Relaxed point defects in Al5CuS7Te (P-3m1)

Each is one defect in a periodic cell, named by the atoms that it adds and removes. Nearby atoms may have rearranged, and its site needn't be the most stable one. Unless it was free, the lattice is the bulk crystal's, which may come from another functional.

One S vacancy (Al30Cu6S41Te6, charge +2), loosely relaxed in r2SCAN+rVV10:
83
Lattice="0 0 12.4049 11.0359 6.3716 0 0 12.7432 0" pbc="T T T"
Te 0.027 4.233 1.329
Te 3.719 10.679 1.346
Te 7.328 16.933 1.35
S 7.444 10.672 1.606
S 9.192 13.699 1.609
S 1.822 1.056 1.799
S 3.676 4.259 1.795
S 5.486 7.444 1.842
S 11.01 17.011 1.842
S 1.707 7.482 1.879
S 9.084 7.525 1.881
Al 1.945 5.399 2.594
Al 5.388 5.375 2.64
Al 9.287 5.455 2.578
Al 3.599 8.346 2.578
Al 11.008 8.36 2.596
Al 9.125 11.72 2.609
Al 1.719 11.759 2.639
Cu 7.232 8.666 2.757
Cu 10.828 14.885 2.755
Cu 3.206 2.394 2.923
Al 5.735 10.823 2.9
Al 8.218 15.111 2.903
S -0.001 2.096 4.906
S 1.867 5.324 4.905
S 5.487 5.322 4.923
S 9.2 5.325 4.894
S 3.669 8.489 4.893
S 1.815 11.701 4.923
S 5.588 11.692 4.934
S 9.184 11.689 4.896
S 7.385 14.801 4.935
S 7.333 8.533 5.022
S 3.704 14.851 5.037
S 10.993 14.869 5.021
Al 1.839 3.186 6.21
Al 5.494 3.216 6.239
Al 0.023 6.366 6.203
Al 3.669 6.386 6.196
Al 7.355 6.37 6.192
Al 11.021 6.375 6.195
Al 9.214 9.544 6.203
Al 1.844 9.563 6.191
Al 3.642 12.748 6.24
Al 7.422 12.706 6.249
Al 5.524 9.562 6.272
Al 9.198 15.923 6.272
S 0.004 4.248 7.35
S 7.349 4.251 7.361
S 3.675 10.627 7.363
S 5.564 13.781 7.444
S 1.812 1.05 7.48
S 3.675 4.279 7.479
S 1.861 7.437 7.457
S 5.495 7.416 7.47
S 9.209 7.417 7.457
S 0.008 10.65 7.469
S 7.392 10.633 7.497
S 9.203 13.769 7.497
Cu 0.002 4.245 9.593
Cu 7.359 4.248 9.602
Cu 3.678 10.616 9.605
Al 3.687 4.389 9.808
Al 1.977 7.364 9.788
Al 5.395 7.354 9.796
Al 9.327 7.356 9.788
Al 0.011 10.766 9.795
Al 7.379 10.759 9.818
Al 1.723 13.728 9.809
Al 5.659 13.725 9.776
Al 9.088 13.718 9.819
S 0.004 2.152 10.525
S 1.816 5.295 10.519
S 5.553 5.291 10.55
S 3.688 8.526 10.535
S 5.501 11.661 10.516
S 7.367 14.893 10.521
S 9.176 18.033 10.524
S 1.875 11.662 10.551
S 9.242 11.656 10.566
Te 0.017 8.5 11.012
Te 7.36 8.483 11.015
Te 3.702 14.856 11.027

One S vacancy (Al30Cu6S41Te6, charge -2), loosely relaxed in r2SCAN+rVV10:
83
Lattice="0 0 12.4049 11.0359 6.3716 0 0 12.7432 0" pbc="T T T"
Te 7.395 17.01 1.336
Te 3.753 10.633 1.351
Te 10.855 10.761 1.692
S 3.733 4.235 1.785
S 9.194 7.451 1.849
S 0.051 10.659 1.781
S 1.876 1.118 1.856
S 1.852 7.447 1.865
S 5.588 7.478 1.896
S 5.516 13.807 1.872
S 9.244 13.75 2.19
S 7.61 10.733 2.4
Al 0.006 2.03 2.606
Al 1.995 5.346 2.575
Al 5.427 5.391 2.6
Al 3.7 8.367 2.611
Al 1.767 11.786 2.59
Al 7.365 14.759 2.614
Al 9.358 18.132 2.599
Cu 0.052 8.595 2.742
Al 5.706 11.75 2.67
Cu 3.707 2.159 2.772
Cu 7.405 8.505 2.826
Al 9.101 12.038 3.73
S 2 5.264 4.88
S 9.213 5.336 4.922
S 5.485 5.358 4.922
S 11.004 8.387 4.935
S 3.679 8.461 4.92
S 5.282 11.608 4.904
S 1.8 11.695 4.913
S 7.275 15.093 4.863
S 3.645 2.123 5.026
S 0.038 8.675 4.988
S 7.375 8.442 5.086
Al 10.86 12.657 5.725
Al 7.416 12.708 5.85
Al 1.804 3.17 6.144
Al 5.492 3.192 6.186
Al 7.32 6.327 6.208
Al 3.65 6.371 6.199
Al 1.831 9.542 6.217
Al 5.489 9.557 6.202
Al 0.012 12.688 6.188
Al 3.653 12.728 6.19
Al 9.178 15.925 6.163
Al 9.16 9.301 6.424
S 10.955 10.571 7.234
S 9.177 13.792 7.321
S 7.343 4.249 7.376
S 1.834 7.393 7.418
S 3.638 10.597 7.39
S 7.374 10.554 7.444
S 5.559 13.765 7.387
S 3.668 4.256 7.479
S 5.474 7.415 7.498
S 1.809 13.78 7.482
S 11.027 17.012 7.505
S 9.212 7.283 7.58
Cu 11.016 10.613 9.487
Cu 7.361 4.256 9.623
Cu 3.645 10.593 9.634
Al 9.079 13.722 9.599
Al 1.947 7.345 9.7
Al 7.367 10.746 9.719
Al 5.66 13.72 9.67
Al 1.708 0.987 9.787
Al 3.674 4.385 9.774
Al 5.384 7.364 9.802
Al 11.032 17.125 9.805
Al 9.322 7.351 9.896
S 9.224 11.679 10.444
S 0.011 2.18 10.544
S 1.786 5.277 10.473
S 5.53 5.294 10.548
S 3.644 8.488 10.548
S 5.502 11.662 10.461
S 7.379 14.858 10.456
S 1.847 11.674 10.573
S 9.175 18.017 10.6
Te 3.709 14.843 10.982
Te 11.007 14.821 10.973
Te 7.335 8.527 11.069

One S vacancy (Al30Cu6S41Te6, charge +1, atomic moments summing to 0.4 μB), loosely relaxed in r2SCAN+rVV10:
83
Lattice="0 0 12.4049 11.0359 6.3716 0 0 12.7432 0" pbc="T T T"
Te 7.26 4.2 1.294
Te 3.69 10.716 1.319
Te 0.006 4.24 1.374
S 7.415 10.686 1.624
S 9.161 13.736 1.633
S 1.809 1.074 1.806
S 3.657 4.255 1.802
S 5.486 7.437 1.816
S 11.025 17.017 1.796
S 1.732 7.496 1.895
S 9.075 7.478 1.909
Al 1.939 5.412 2.595
Al 5.383 5.376 2.618
Al 9.253 5.378 2.564
Al 3.627 8.391 2.565
Al 10.983 8.351 2.599
Al 1.709 11.764 2.621
Al 9.073 11.762 2.607
Cu 7.223 8.646 2.756
Cu 10.849 14.914 2.753
Cu 3.203 2.394 2.931
Al 5.687 10.687 2.938
Al 8.309 15.248 2.946
S 0.004 2.091 4.909
S 1.872 5.321 4.907
S 5.502 5.318 4.913
S 3.678 8.485 4.893
S 1.822 11.692 4.914
S 5.59 11.688 4.944
S 9.192 11.684 4.901
S 7.382 14.793 4.947
S 9.212 18.056 4.897
S 7.353 8.516 5.025
S 3.716 14.844 5.036
S 11.019 14.863 5.024
Al 1.849 3.182 6.2
Al 5.521 3.205 6.229
Al 0.024 6.365 6.2
Al 3.683 6.381 6.188
Al 7.368 6.368 6.193
Al 11.028 6.366 6.189
Al 9.217 9.544 6.2
Al 1.846 9.553 6.193
Al 5.53 9.57 6.245
Al 3.658 12.735 6.233
Al 7.421 12.71 6.244
Al 9.193 15.913 6.242
S 0.014 4.242 7.35
S 7.356 4.257 7.364
S 3.671 10.619 7.364
S 1.814 1.049 7.478
S 3.685 4.276 7.474
S 1.872 7.422 7.466
S 5.5 7.421 7.466
S 9.219 7.419 7.468
S 0.007 10.644 7.469
S 7.396 10.631 7.5
S 5.55 13.787 7.467
S 9.21 13.773 7.502
Cu 0 4.246 9.595
Cu 7.358 4.249 9.606
Cu 3.677 10.618 9.606
Al 3.686 4.39 9.799
Al 1.973 7.361 9.79
Al 5.397 7.358 9.787
Al 9.326 7.359 9.792
Al 0.01 10.763 9.789
Al 7.384 10.758 9.816
Al 1.722 13.733 9.803
Al 5.65 13.732 9.783
Al 9.091 13.719 9.818
S 0.005 2.154 10.531
S 1.816 5.292 10.523
S 5.548 5.295 10.543
S 3.687 8.525 10.533
S 1.87 11.667 10.547
S 5.503 11.662 10.514
S 7.367 14.892 10.522
S 9.177 18.033 10.525
S 9.242 11.658 10.572
Te 0.018 8.501 11.027
Te 7.358 8.481 11.024
Te 3.694 14.864 11.041

One S vacancy (Al30Cu6S41Te6, charge -1, atomic moments summing to 0.4 μB), loosely relaxed in r2SCAN+rVV10:
83
Lattice="0 0 12.4049 11.0359 6.3716 0 0 12.7432 0" pbc="T T T"
Te 7.386 17.005 1.34
Te 3.749 10.642 1.358
Te 10.853 10.766 1.707
S 3.712 4.242 1.797
S 9.188 7.457 1.845
S 0.048 10.648 1.793
S 1.866 1.129 1.852
S 1.85 7.462 1.85
S 5.587 7.481 1.886
S 5.504 13.825 1.85
S 9.244 13.753 2.134
S 7.585 10.735 2.366
Al 1.992 5.375 2.581
Al 5.418 5.396 2.59
Al 3.702 8.371 2.601
Al 11.033 8.393 2.614
Al 1.758 11.794 2.582
Al 7.364 14.749 2.593
Al 9.354 18.135 2.587
Cu 0.046 8.581 2.747
Al 5.694 11.774 2.653
Cu 3.699 2.163 2.772
Cu 7.4 8.509 2.821
Al 9.145 11.991 3.6
S 1.942 5.305 4.892
S 5.484 5.333 4.913
S 11.008 8.389 4.941
S 3.689 8.466 4.915
S 1.816 11.686 4.906
S 5.396 11.675 4.926
S 7.289 14.971 4.88
S 9.217 18.062 4.91
S 3.651 2.123 5.023
S 0.029 8.601 4.995
S 7.373 8.441 5.078
Al 10.867 12.683 5.835
Al 7.405 12.731 5.971
Al 1.812 3.174 6.147
Al 5.49 3.182 6.19
Al 7.322 6.32 6.201
Al 3.654 6.373 6.205
Al 1.842 9.531 6.213
Al 5.5 9.556 6.196
Al 0.02 12.682 6.188
Al 3.659 12.735 6.197
Al 9.182 15.922 6.161
Al 9.162 9.303 6.394
S 10.941 10.605 7.22
S 1.834 7.395 7.431
S 3.654 10.6 7.375
S 7.389 10.598 7.424
S 5.552 13.773 7.423
S 9.169 13.77 7.352
S 7.345 16.979 7.363
S 3.661 4.259 7.475
S 5.48 7.412 7.491
S 1.806 13.783 7.481
S 11.03 16.999 7.491
S 9.214 7.289 7.562
Cu 11.008 10.622 9.475
Cu 7.359 4.252 9.611
Cu 3.648 10.593 9.62
Al 1.951 7.347 9.721
Al 7.368 10.754 9.727
Al 5.65 13.725 9.717
Al 9.079 13.715 9.66
Al 1.708 0.987 9.789
Al 3.667 4.382 9.777
Al 5.382 7.357 9.8
Al 11.032 17.121 9.8
Al 9.322 7.346 9.883
S 0.006 2.187 10.522
S 1.778 5.274 10.471
S 5.53 5.286 10.538
S 3.651 8.494 10.547
S 5.499 11.656 10.468
S 9.225 11.667 10.469
S 7.378 14.866 10.473
S 1.849 11.67 10.557
S 9.173 18.013 10.586
Te 11.011 14.828 10.99
Te 3.697 14.851 11.002
Te 7.34 8.524 11.051

One Te vacancy (Al30Cu6S42Te5, charge +2), relaxed in r2SCAN+rVV10:
83
Lattice="0 0 12.4049 11.0359 6.3716 0 0 12.7432 0" pbc="T T T"
Te 3.685 10.62 1.29
Te 7.361 16.988 1.29
S 1.868 1.144 1.818
S 3.619 4.176 1.817
S 1.752 7.409 1.815
S 5.51 7.426 1.841
S 9.173 7.517 1.814
S 0 10.63 1.834
S 7.422 10.552 1.815
S 5.533 13.792 1.831
S 9.287 13.783 1.818
Al 5.398 5.341 2.572
Al 9.288 5.396 2.574
Al 3.648 8.371 2.573
Al 5.642 11.712 2.574
Al 1.75 11.765 2.572
Al 7.39 14.742 2.572
Al 0.002 1.579 2.797
Al 2.311 5.577 2.797
Cu 7.313 8.466 2.8
Cu 0.007 8.551 2.8
Al 8.73 11.949 2.799
Cu 3.736 14.834 2.8
S -0.001 2.129 4.944
S 1.832 5.303 4.943
S 5.478 5.307 4.886
S 9.215 5.341 4.886
S 3.657 8.458 4.886
S 1.82 11.713 4.886
S 5.556 11.679 4.886
S 9.204 11.674 4.947
S 7.376 14.831 4.886
S 7.351 8.489 5.042
S 3.684 14.86 5.042
S 11.035 14.87 5.041
Al 3.693 6.377 6.23
Al 7.351 6.364 6.194
Al 1.84 9.561 6.193
Al 5.51 9.553 6.193
Al 0 12.724 6.23
Al 3.683 12.736 6.194
Al 7.343 12.749 6.23
Al 5.525 15.925 6.193
Al 9.195 15.933 6.193
Al 1.884 3.159 6.27
Al 0.002 6.421 6.273
Al 9.152 9.527 6.272
S 3.678 10.616 7.337
S 7.358 16.988 7.337
S -0.001 4.245 7.355
S 3.689 4.274 7.486
S 1.872 7.426 7.487
S 5.495 7.418 7.468
S 9.219 7.408 7.486
S 0.001 10.643 7.468
S 7.35 10.646 7.485
S 1.818 13.783 7.486
S 5.542 13.79 7.467
S 9.168 13.794 7.486
Cu 3.675 10.617 9.582
Cu 11.031 10.616 9.602
Cu 7.354 16.987 9.583
Al 1.703 0.991 9.815
Al 3.67 4.395 9.814
Al 1.964 7.35 9.815
Al 5.385 7.354 9.795
Al 9.33 7.364 9.815
Al 0.001 10.77 9.794
Al 7.366 10.767 9.814
Al 5.649 13.727 9.794
Al 9.069 13.72 9.816
S 5.547 5.288 10.534
S 3.678 8.528 10.531
S 1.87 11.663 10.535
S 5.487 11.659 10.526
S 7.358 14.9 10.534
S 9.164 18.033 10.525
S -0.001 2.164 10.568
S 1.801 5.285 10.559
S 9.233 11.658 10.569
Te 7.349 8.49 11.019
Te 3.684 14.861 11.019
Te 11.034 14.874 11.019

One Te vacancy (Al30Cu6S42Te5, charge -2), relaxed in r2SCAN+rVV10:
83
Lattice="0 0 12.4049 11.0359 6.3716 0 0 12.7432 0" pbc="T T T"
Te 3.689 10.727 1.461
Te 7.264 16.886 1.464
S 9.061 7.381 1.763
S 1.791 7.538 1.776
S 1.593 1.315 1.91
S 3.351 4.297 1.904
S 5.486 7.415 1.891
S 7.605 10.604 1.89
S 9.333 13.553 1.897
S 11.026 16.998 1.891
S 5.492 13.805 1.955
Al 5.177 5.326 2.576
Al 9.265 5.377 2.579
Al 1.442 5.463 2.579
Al 3.628 8.374 2.58
Al 10.65 8.74 2.58
Al 9.813 11.284 2.583
Al 5.833 11.704 2.56
Al 1.631 11.956 2.576
Al 7.49 14.543 2.565
Cu 3.572 2.162 2.745
Cu 7.322 8.507 2.753
Cu 10.991 14.861 2.761
S 5.465 5.3 4.905
S 9.219 5.327 4.912
S 3.673 8.47 4.912
S 9.283 11.63 4.934
S 1.816 11.736 4.905
S 5.6 11.672 4.903
S 7.408 14.795 4.903
S 3.675 2.127 5.029
S 1.888 5.364 4.969
S 11.011 8.447 4.964
S 0.02 8.494 5.034
S 7.368 8.48 5.028
Al 0.014 0.026 6.204
Al 1.83 3.205 6.203
Al 0.038 6.32 6.202
Al 3.672 6.358 6.209
Al 7.363 6.364 6.165
Al 1.849 9.559 6.175
Al 5.54 9.557 6.162
Al 9.263 9.56 6.201
Al 3.694 12.748 6.173
Al 7.429 12.704 6.151
Al 5.524 15.917 6.175
Al 9.213 15.912 6.168
S 3.694 10.626 7.337
S 7.364 16.979 7.335
S 0.048 4.227 7.435
S 3.702 4.249 7.517
S 1.868 7.442 7.517
S 5.497 7.412 7.473
S 9.211 7.411 7.509
S 7.389 10.633 7.486
S 0.012 10.655 7.473
S 1.848 13.792 7.514
S 5.572 13.779 7.455
S 9.202 13.776 7.488
Cu 3.685 10.622 9.587
Cu 7.363 16.989 9.585
Cu 0.031 4.237 9.679
Al 3.689 4.385 9.815
Al 1.973 7.369 9.813
Al 5.403 7.365 9.78
Al 9.329 7.362 9.807
Al 0.009 10.763 9.779
Al 7.383 10.766 9.787
Al 1.73 13.739 9.814
Al 5.65 13.738 9.762
Al 9.088 13.721 9.79
S 5.559 5.302 10.541
S 3.697 8.532 10.546
S 1.873 11.663 10.543
S 5.509 11.672 10.514
S 7.368 14.891 10.523
S 9.179 18.03 10.536
S 0.009 2.133 10.6
S 1.842 5.307 10.595
S 9.236 11.665 10.577
Te 7.359 8.504 11.035
Te 11.033 14.874 11.037
Te 3.707 14.856 11.063

One Al vacancy (Al29Cu6S42Te6, charge -3), relaxed in r2SCAN+rVV10:
83
Lattice="0 0 12.4049 11.0359 6.3716 0 0 12.7432 0" pbc="T T T"
Te 7.349 4.245 1.356
Te 0.003 4.259 1.354
Te 3.689 10.611 1.353
S 1.848 1.067 1.885
S 3.671 4.228 1.86
S 1.829 7.45 1.859
S 5.541 7.433 1.867
S 9.188 7.437 1.877
S 0.002 10.61 1.878
S 7.366 10.601 1.86
S 5.498 13.808 1.859
S 9.209 13.822 1.868
Al 1.957 5.385 2.628
Al 5.395 5.368 2.631
Al 3.688 8.357 2.629
Al 5.642 11.744 2.628
Al 9.083 11.756 2.629
Al 7.348 14.73 2.629
Al 11.034 8.374 2.675
Al 1.736 11.741 2.676
Al 9.304 18.114 2.677
Cu 3.675 2.121 2.787
Cu 0.003 8.502 2.783
Cu 7.365 8.493 2.785
S 1.867 5.328 4.924
S 5.486 5.322 4.927
S 9.105 5.257 4.89
S 3.682 8.458 4.926
S 11.033 8.604 4.889
S 1.932 11.622 4.89
S 5.552 11.695 4.924
S 9.167 11.703 4.926
S 7.352 14.83 4.926
S 3.695 2.132 5.03
S 0.001 8.474 5.029
S 7.339 8.505 5.029
Al 1.786 3.094 6.197
Al 5.518 3.185 6.201
Al 0.002 6.37 6.198
Al 3.679 6.369 6.197
Al 7.463 6.371 6.2
Al 9.245 9.47 6.196
Al 1.79 9.641 6.199
Al 5.519 9.556 6.2
Al 3.576 12.741 6.196
Al 7.356 12.744 6.197
Al 9.25 16.017 6.198
S 0 4.265 7.366
S 3.697 10.608 7.367
S 7.343 16.981 7.367
S 3.685 4.285 7.472
S 1.873 7.41 7.472
S 5.485 7.415 7.471
S 9.106 7.49 7.506
S 0.002 10.509 7.506
S 7.357 10.658 7.471
S 5.552 13.789 7.472
S 9.167 13.786 7.47
S 1.931 13.856 7.505
Cu 7.361 4.25 9.613
Cu 3.672 10.621 9.611
Cu 11.034 10.612 9.612
Al 1.732 0.999 9.719
Al 9.305 7.372 9.719
Al 0.005 10.741 9.719
Al 3.691 4.383 9.768
Al 1.952 7.358 9.769
Al 5.397 7.374 9.768
Al 7.349 10.755 9.768
Al 5.641 13.746 9.768
Al 9.085 13.728 9.767
S 0.001 2.134 10.519
S 1.829 5.291 10.527
S 5.54 5.31 10.536
S 3.67 8.513 10.535
S 1.85 11.676 10.522
S 5.497 11.68 10.529
S 9.207 11.663 10.536
S 7.369 14.884 10.534
S 9.19 18.046 10.51
Te 7.356 8.499 11.045
Te 3.682 14.868 11.045
Te 11.033 14.863 11.045

One interstitial S atom (Al30Cu6S43Te6, charge -2), loosely relaxed in r2SCAN+rVV10:
85
Lattice="0 0 12.4049 11.0359 6.3716 0 0 12.7432 0" pbc="T T T"
Te 3.736 10.579 1.26
Te 7.295 16.951 1.256
Te 0.001 4.248 1.424
Al 9.571 18.088 1.65
Al 1.463 11.719 1.651
S 1.815 7.446 1.847
S 5.514 13.844 1.847
S 3.709 4.253 1.882
S 5.525 7.474 1.853
S 9.109 7.499 1.946
S 7.33 10.629 1.878
S 9.224 13.821 1.857
S 1.924 1.129 1.953
Al 1.975 5.391 2.632
Al 5.44 5.416 2.619
Al 11.033 8.306 2.639
Al 3.658 8.373 2.622
Al 5.599 11.788 2.619
Al 9.064 11.764 2.632
Al 7.377 14.747 2.621
Cu 7.288 8.542 2.83
Cu 3.75 14.905 2.828
Cu 0.008 8.352 2.853
S 11.034 17.01 2.903
S -0.001 2.117 4.933
S 1.868 5.345 4.934
S 5.5 5.351 4.915
S 3.673 8.481 4.915
S 5.538 11.723 4.915
S 9.17 11.719 4.934
S 7.364 14.854 4.915
S 9.153 5.383 5.038
S 1.885 11.749 5.04
S 3.689 2.146 5.061
S 0.001 8.459 5.14
S 7.348 8.52 5.061
Al 1.829 3.199 6.189
Al 5.506 3.191 6.172
Al 3.688 6.398 6.199
Al 7.421 6.355 6.24
Al 5.534 9.563 6.172
Al 9.209 9.573 6.191
Al 0.002 12.643 6.209
Al 3.618 12.725 6.239
Al 7.354 12.77 6.2
Al 0.003 6.407 6.273
Al 1.804 9.701 6.254
Al 9.236 16.077 6.253
S 7.26 4.198 7.369
S 0.002 4.282 7.365
S 3.78 10.57 7.37
S 1.811 1.153 7.494
S 3.672 4.3 7.481
S 1.901 7.432 7.51
S 5.512 7.417 7.488
S 9.227 7.529 7.494
S 7.371 10.673 7.484
S 5.53 13.789 7.487
S 9.143 13.805 7.51
S 0.004 10.636 7.606
Cu -0.001 4.206 9.607
Cu 3.924 10.474 9.575
Cu 7.114 16.848 9.575
Al 1.738 1.033 9.762
Al 3.653 4.398 9.781
Al 1.965 7.352 9.792
Al 5.402 7.358 9.784
Al 9.301 7.408 9.761
Al 7.389 10.771 9.783
Al 5.636 13.73 9.782
Al 9.075 13.722 9.792
S 8.951 5.291 10.167
Al 0 10.909 10.196
S 2.088 11.66 10.175
S 1.794 5.286 10.55
S 0.002 2.131 10.575
S 5.482 5.308 10.586
S 3.689 8.471 10.598
S 5.556 11.679 10.582
S 9.245 11.659 10.559
S 7.351 14.843 10.594
Te 3.69 2.143 11.043
Te 0.003 8.464 11.046
Te 7.35 8.516 11.038
S 0 11.842 12.376

One interstitial S atom (Al30Cu6S43Te6, charge -1, atomic moments summing to 0.7 μB), loosely relaxed in r2SCAN+rVV10:
85
Lattice="0 0 12.4049 11.0359 6.3716 0 0 12.7432 0" pbc="T T T"
S 0.013 11.595 0.039
Te 7.284 4.223 1.258
Te 3.758 10.594 1.261
Te 0.003 4.26 1.419
Al 1.527 11.78 1.673
Al 9.516 18.152 1.656
S 1.924 1.183 1.914
S 3.7 4.275 1.877
S 1.808 7.474 1.867
S 5.525 7.489 1.862
S 9.114 7.554 1.897
S 7.341 10.649 1.875
S 9.233 13.848 1.877
S 5.516 13.858 1.855
Al 1.968 5.408 2.635
Al 5.429 5.429 2.624
Al 11.034 8.34 2.632
Al 3.661 8.39 2.629
Al 5.614 11.802 2.626
Al 9.073 11.78 2.637
Al 7.377 14.764 2.628
Cu 3.761 2.188 2.826
Cu 7.285 8.563 2.827
S 11.032 17.016 2.823
Cu 0.006 8.408 2.897
S 1.863 5.345 4.938
S 5.504 5.344 4.922
S 3.677 8.486 4.925
S 11.034 8.485 4.928
S 5.533 11.717 4.923
S 9.173 11.716 4.94
S 7.358 14.86 4.926
S 9.177 5.355 5.021
S 1.859 11.725 5.023
S 3.684 2.14 5.058
S 7.354 8.513 5.058
S 0.001 8.464 5.152
Al 1.83 3.196 6.193
Al 5.502 3.186 6.19
Al 3.69 6.389 6.205
Al 7.424 6.352 6.222
Al 5.537 9.557 6.19
Al 9.207 9.567 6.195
Al 1.83 9.673 6.242
Al -0.001 12.663 6.188
Al 3.614 12.724 6.221
Al 7.349 12.763 6.207
Al 9.208 16.047 6.241
Al 0 6.386 6.273
S 7.282 4.214 7.381
S 0.001 4.261 7.376
S 3.757 10.585 7.38
S 1.804 1.133 7.488
S 3.675 4.291 7.487
S 1.898 7.424 7.504
S 5.512 7.414 7.487
S 9.233 7.503 7.49
S 7.366 10.663 7.488
S 5.528 13.788 7.489
S 9.141 13.796 7.505
S 0 10.626 7.585
Cu 7.168 4.14 9.594
Cu 0.001 4.191 9.626
Cu 3.871 10.514 9.592
Al 1.733 1.047 9.758
Al 3.661 4.391 9.788
Al 1.968 7.333 9.787
Al 5.399 7.354 9.783
Al 9.303 7.417 9.76
Al 7.38 10.762 9.789
Al 5.637 13.729 9.785
Al 9.07 13.702 9.788
Al -0.001 10.816 9.974
S 9.004 5.299 10.244
S 2.032 11.67 10.235
S 0.001 2.111 10.609
S 1.799 5.273 10.556
S 5.494 5.305 10.587
S 3.683 8.475 10.583
S 9.239 11.645 10.563
S 5.544 11.676 10.583
S 7.357 14.847 10.583
Te 3.687 2.133 11.041
Te 0.001 8.444 11.019
Te 7.343 8.505 11.041

One interstitial Te atom (Al30Cu6S42Te7, charge -2), loosely relaxed in r2SCAN+rVV10:
85
Lattice="0 0 12.4049 11.0359 6.3716 0 0 12.7432 0" pbc="T T T"
Te 7.315 4.237 1.271
Te 0.01 4.263 1.401
Te 3.723 10.62 1.367
S 1.844 7.445 1.809
S 7.351 10.645 1.845
S 9.225 13.821 1.828
Al 9.556 18.14 1.804
S 3.728 4.279 1.853
S 5.545 7.486 1.853
S 5.527 13.856 1.852
S 9.081 7.556 2.028
S 1.964 1.203 2.169
Al 1.573 11.753 2.228
Al 1.987 5.396 2.618
Al 5.45 5.427 2.622
Al 3.678 8.371 2.616
Al 5.643 11.797 2.629
Al 9.077 11.77 2.62
Al 7.391 14.763 2.609
Al 11.02 8.366 2.663
Cu 0.028 8.273 2.839
Cu 3.841 2.251 2.868
Cu 7.255 8.602 2.857
S 10.938 16.914 3.024
S 1.872 5.336 4.922
S 5.482 5.354 4.921
S 3.667 8.465 4.908
S 5.564 11.738 4.919
S 9.16 11.714 4.924
S 7.37 14.862 4.909
S 9.092 5.414 5.015
S 11.005 8.524 4.951
S 1.903 11.753 4.988
S 3.717 2.168 5.085
S 7.323 8.538 5.075
S 11.033 14.771 5.118
Al 1.827 3.211 6.193
Al 5.501 3.202 6.199
Al 3.679 6.386 6.204
Al 1.821 9.647 6.191
Al 5.536 9.57 6.168
Al 9.187 9.587 6.206
Al 3.639 12.748 6.228
Al 7.357 12.769 6.209
Al 9.188 16.058 6.175
Al 10.999 19.065 6.152
Al 7.382 6.369 6.252
Al 11.027 12.757 6.268
S 3.783 10.559 7.326
S 1.797 1.164 7.445
S 7.254 4.194 7.367
S 11.028 10.67 7.362
S 3.66 4.299 7.502
S 1.904 7.428 7.503
S 5.498 7.406 7.501
S 9.206 7.526 7.481
S 7.368 10.672 7.501
S 5.525 13.778 7.504
S 9.127 13.795 7.501
S 11.005 16.989 7.478
Cu 4 10.401 9.546
Cu 11.017 10.652 9.588
Cu 7.102 16.834 9.577
Al 1.696 1.005 9.733
Al 9.296 7.388 9.746
Al 3.633 4.359 9.805
Al 1.962 7.337 9.787
Al 5.393 7.324 9.799
Al 7.379 10.743 9.802
S 2.082 11.604 9.82
Al 5.616 13.702 9.801
Al 9.052 13.702 9.781
Al 0.003 10.826 9.897
S 8.972 5.259 10.115
S 11.018 8.56 10.471
S 1.789 5.283 10.568
S 5.469 5.27 10.599
S 3.685 8.449 10.616
S 5.542 11.648 10.603
S 9.222 11.654 10.582
S 7.331 14.827 10.598
Te 7.35 8.475 11.046
Te 11.023 14.846 10.983
Te 3.641 14.824 11.052
Te 0.256 11.919 12.386

One interstitial Te atom (Al30Cu6S42Te7, charge -1, atomic moments summing to 0.6 μB), loosely relaxed in r2SCAN+rVV10:
85
Lattice="0 0 12.4049 11.0359 6.3716 0 0 12.7432 0" pbc="T T T"
Te 0.013 11.548 0.331
Te 0.004 4.299 1.364
Te 7.36 4.3 1.362
Te 3.684 10.661 1.357
S 3.71 4.284 1.829
S 1.85 7.443 1.79
S 7.334 10.661 1.822
S 9.194 13.82 1.8
S 5.502 13.871 1.849
S 5.539 7.505 1.851
S 1.944 1.236 2.038
S 9.084 7.604 2.023
Al 9.416 5.443 2.41
Al 1.627 11.814 2.426
Al 1.98 5.4 2.605
Al 5.414 5.44 2.605
Al 3.671 8.401 2.593
Al 11.031 8.419 2.623
Al 5.63 11.807 2.608
Al 9.063 11.775 2.605
Al 7.366 14.774 2.59
Cu 3.784 2.254 2.846
Cu 7.256 8.637 2.845
Cu 0.009 8.106 2.877
S 11.034 16.742 2.969
S 1.871 5.33 4.918
S 5.476 5.365 4.911
S 9.122 5.423 4.918
S 3.668 8.483 4.898
S 11.034 8.534 4.924
S 5.564 11.737 4.914
S 9.168 11.704 4.918
S 1.913 11.793 4.921
S 7.369 14.856 4.895
S 3.719 2.177 5.062
S 0.001 8.372 5.125
S 7.318 8.554 5.06
Al 0 0.013 6.116
Al 1.852 9.618 6.142
Al 9.186 15.993 6.138
Al 1.849 3.216 6.19
Al 5.519 3.214 6.189
Al 3.678 6.39 6.199
Al 7.358 6.401 6.189
Al 5.522 9.587 6.19
Al 9.19 9.588 6.19
Al 3.679 12.772 6.191
Al 7.362 12.763 6.202
Al 0 6.349 6.277
S 7.319 4.239 7.323
S 3.721 10.612 7.324
S 1.809 1.121 7.44
S 0.001 4.257 7.381
S 9.225 7.494 7.44
S 0 10.652 7.39
S 3.682 4.296 7.492
S 1.908 7.421 7.486
S 5.497 7.426 7.487
S 7.363 10.671 7.494
S 5.542 13.8 7.487
S 9.134 13.791 7.489
Cu 3.844 10.503 9.545
Cu 7.196 16.877 9.544
Cu 11.035 10.579 9.627
Al 1.724 1.021 9.719
Al 9.311 7.395 9.719
Al 11.034 17.128 9.728
Al 3.668 4.372 9.797
Al 1.99 7.322 9.769
Al 5.4 7.339 9.79
Al 7.37 10.744 9.798
Al 5.636 13.712 9.79
Al 9.047 13.69 9.771
S 9.061 5.272 10.185
S 1.974 11.64 10.18
S 0.001 2.106 10.561
S 1.809 5.269 10.553
S 5.519 5.277 10.563
S 3.691 8.483 10.574
S 5.518 11.649 10.561
S 9.228 11.64 10.561
S 7.347 14.854 10.572
Te 0.001 8.455 10.92
Te 7.365 8.472 11.034
Te 3.67 14.844 11.034
